Relaxed surfaces of Ag2ZnSiO4 (Pc)

Miller indices refer to the conventional cell with roughly a = 5.4 Å, b = 5.5 Å, c = 8.8 Å, beta = 127.6°. A slab's termination, or an adsorbate's site, needn't be the most stable one. Unless it was free, the lattice is the bulk crystal's, which may come from another functional.

A (010) slab with CO added as an adsorbate (8 Ag, 1 C, 17 O, 4 Si and 4 Zn atoms), relaxed in RPBE with the first 20 atoms held:
34
Lattice="5.606 0 0 -0.093 7.1222 0 0 0 24.0464" pbc="T T F"
O 2.265 6.689 5.943
Ag 2.538 1.745 6.23
O 1.942 3.959 6.243
Ag 0.073 0.013 6.292
O 4.382 5.129 6.501
Zn 0.074 3.766 6.72
Si 2.748 5.345 6.751
O 5.237 2.048 7.495
O 2.416 5.496 8.395
Si 0.046 1.711 9.08
O 1.67 1.46 9.241
Ag -0.067 5.288 9.323
Ag 2.811 3.477 9.493
O 4.824 0.349 9.558
Zn 2.764 7.051 9.578
O 5.215 3.038 10.006
O 2.365 6.599 11.54
Zn 0.007 3.49 11.969
O 1.975 3.91 11.989
Ag -0.038 7.038 12.054
Ag 2.741 1.723 12.245
O 4.415 5.019 12.36
Si 2.78 5.275 12.497
O 5.275 1.938 13.138
O 2.354 5.618 14.069
Zn 2.91 0.227 14.788
Si 0 1.775 14.777
Ag -0.053 5.345 14.84
O 1.627 1.603 15.053
O 4.767 0.426 15.3
O 5.093 3.143 15.562
Ag 3.183 3.38 16.405
C 1.769 3.81 17.754
O 1.014 3.987 18.593

A (010) slab with CO added as an adsorbate (8 Ag, 1 C, 17 O, 4 Si and 4 Zn atoms), relaxed in RPBE with the first 20 atoms held:
34
Lattice="5.606 0 0 -0.093 7.1222 0 0 0 24.0464" pbc="T T F"
O 2.265 6.689 5.943
Ag 2.538 1.745 6.23
O 1.942 3.959 6.243
Ag 0.073 0.013 6.292
O 4.382 5.129 6.501
Zn 0.074 3.766 6.72
Si 2.748 5.345 6.751
O 5.237 2.048 7.495
O 2.416 5.496 8.395
Si 0.046 1.711 9.08
O 1.67 1.46 9.241
Ag -0.067 5.288 9.323
Ag 2.811 3.477 9.493
O 4.824 0.349 9.558
Zn 2.764 7.051 9.578
O 5.215 3.038 10.006
O 2.365 6.599 11.54
Zn 0.007 3.49 11.969
O 1.975 3.91 11.989
Ag -0.038 7.038 12.054
Ag 2.718 1.72 12.21
O 4.42 5.022 12.348
Si 2.786 5.272 12.499
O 5.227 1.957 13.164
O 2.361 5.606 14.064
Zn 2.899 0.192 14.783
Si -0.019 1.769 14.781
Ag 5.266 5.317 15.04
O 1.615 1.555 15.054
O 4.745 0.435 15.319
O 5.273 3.142 15.661
Ag 1.662 3.33 16.604
C 2.909 4.002 17.982
O 3.633 4.357 18.794

A (010) slab with CO added as an adsorbate (8 Ag, 1 C, 17 O, 4 Si and 4 Zn atoms), relaxed in RPBE with the first 20 atoms held:
34
Lattice="5.606 0 0 -0.093 7.1222 0 0 0 24.0464" pbc="T T F"
O 2.265 6.689 5.943
Ag 2.538 1.745 6.23
O 1.942 3.959 6.243
Ag 0.073 0.013 6.292
O 4.382 5.129 6.501
Zn 0.074 3.766 6.72
Si 2.748 5.345 6.751
O 5.237 2.048 7.495
O 2.416 5.496 8.395
Si 0.046 1.711 9.08
O 1.67 1.46 9.241
Ag -0.067 5.288 9.323
Ag 2.811 3.477 9.493
O 4.824 0.349 9.558
Zn 2.764 7.051 9.578
O 5.215 3.038 10.006
O 2.365 6.599 11.54
Zn 0.007 3.49 11.969
O 1.975 3.91 11.989
Ag -0.038 7.038 12.054
Ag 2.651 1.709 12.197
O 4.421 5.013 12.33
Si 2.797 5.27 12.487
O 5.407 1.977 13.253
O 2.351 5.656 14.033
Si 0.133 1.495 14.794
Zn 3.059 0.167 14.866
O 4.956 0.083 15.103
O 1.71 1.471 15.213
Ag 0.528 5.186 15.38
O 4.87 2.557 15.845
C 5.201 3.604 16.622
Ag 1.99 3.578 17.007
O 4.337 4.026 17.417

A (010) slab (8 Ag, 16 O, 4 Si and 4 Zn atoms), relaxed in RPBE with the first 20 atoms held:
32
Lattice="5.606 0 0 -0.093 7.1222 0 0 0 24.0464" pbc="T T F"
O 2.265 6.689 5.943
Ag 2.538 1.745 6.23
O 1.942 3.959 6.243
Ag 0.073 0.013 6.292
O 4.382 5.129 6.501
Zn 0.074 3.766 6.72
Si 2.748 5.345 6.751
O 5.237 2.048 7.495
O 2.416 5.496 8.395
Si 0.046 1.711 9.08
O 1.67 1.46 9.241
Ag -0.067 5.288 9.323
Ag 2.811 3.477 9.493
O 4.824 0.349 9.558
Zn 2.764 7.051 9.578
O 5.215 3.038 10.006
O 2.365 6.599 11.54
Zn 0.007 3.49 11.969
O 1.975 3.91 11.989
Ag -0.038 7.038 12.054
Ag 2.785 1.727 12.223
O 4.426 5.021 12.308
Si 2.802 5.272 12.467
O 5.262 1.935 13.151
O 2.381 5.609 14.051
Zn 2.901 0.206 14.829
Si 5.578 1.785 14.798
O 1.604 1.567 15.061
O 4.77 0.398 15.301
Ag 2.799 3.574 15.258
Ag 5.27 5.305 15.316
O 5.09 3.128 15.602
